Relaxed crystal structures

Li2Ni3Zn4 (P-3m1), relaxed in PBEsol:
{"group": "P-3m1", "cell": {"a": 4.046, "c": 7.441}, "sites": [["Li", "2d", "1/3", "2/3", 0.224], ["Ni", "1a", 0, 0, 0], ["Ni", "2d", "1/3", "2/3", 0.5507], ["Zn", "2c", 0, 0, 0.3358], ["Zn", "2d", "1/3", "2/3", 0.8865]]}

Mg4Pd3Cu (R-3m), relaxed in r2SCAN:
{"group": "R-3m", "cell": {"a": 4.452, "c": 21.854}, "sites": [["Mg", "6c", 0, 0, 0.1249], ["Mg", "6c", 0, 0, 0.3748], ["Pd", "3a", 0, 0, 0], ["Pd", "6c", 0, 0, 0.2488], ["Cu", "3b", 0, 0, 0.5]]}

WOsBe (Ima2), relaxed in r2SCAN:
{"group": "Ima2", "cell": {"a": 4.604, "b": 5.65, "c": 5.668}, "sites": [["W", "4b", 0.25, 0.1571, 0], ["Os", "4b", 0.25, 0.6674, 0.173], ["Be", "4a", 0, 0, 0.3437]]}

WOsBe (Pnma), relaxed in r2SCAN:
{"group": "Pnma", "cell": {"a": 5.924, "b": 3.562, "c": 7.163}, "sites": [["W", "4c", 0.0289, 0.25, 0.6784], ["Os", "4c", 0.1568, 0.25, 0.0575], ["Be", "4c", 0.7663, 0.25, 0.1348]]}

TaIrBe (Pnma), relaxed in r2SCAN:
{"group": "Pnma", "cell": {"a": 6.055, "b": 3.67, "c": 7.198}, "sites": [["Ta", "4c", 0.0244, 0.25, 0.6839], ["Ir", "4c", 0.1642, 0.25, 0.0633], ["Be", "4c", 0.7806, 0.25, 0.125]]}

ReIrBe (Ima2), no spin, relaxed in r2SCAN:
{"group": "Ima2", "cell": {"a": 4.432, "b": 5.697, "c": 5.72}, "sites": [["Re", "4b", 0.25, 0.1538, 0], ["Ir", "4b", 0.25, 0.6507, 0.1831], ["Be", "4a", 0, 0, 0.3447]]}

MgPd (Pm-3m), no spin, relaxed in r2SCAN:
{"group": "Pm-3m", "cell": {"a": 3.155}, "sites": [["Mg", "1a", 0, 0, 0], ["Pd", "1b", 0.5, 0.5, 0.5]]}

Mg4NiPd3 (R-3m), no spin, relaxed in r2SCAN:
{"group": "R-3m", "cell": {"a": 4.415, "c": 21.653}, "sites": [["Mg", "6c", 0, 0, 0.1264], ["Mg", "6c", 0, 0, 0.3766], ["Pd", "3a", 0, 0, 0], ["Pd", "6c", 0, 0, 0.2493], ["Ni", "3b", 0, 0, 0.5]]}

Sc5ZrCu4 (P4mm), relaxed in r2SCAN:
{"group": "P4mm", "cell": {"a": 3.231, "c": 17.673}, "sites": [["Sc", "1a", 0, 0, 0], ["Cu", "1b", 0.5, 0.5, 0.0917], ["Zr", "1a", 0, 0, 0.1881], ["Sc", "1b", 0.5, 0.5, 0.3147], ["Cu", "1a", 0, 0, 0.4088], ["Sc", "1b", 0.5, 0.5, 0.4996], ["Cu", "1a", 0, 0, 0.5915], ["Sc", "1b", 0.5, 0.5, 0.6829], ["Sc", "1a", 0, 0, 0.8178], ["Cu", "1b", 0.5, 0.5, 0.9093]]}
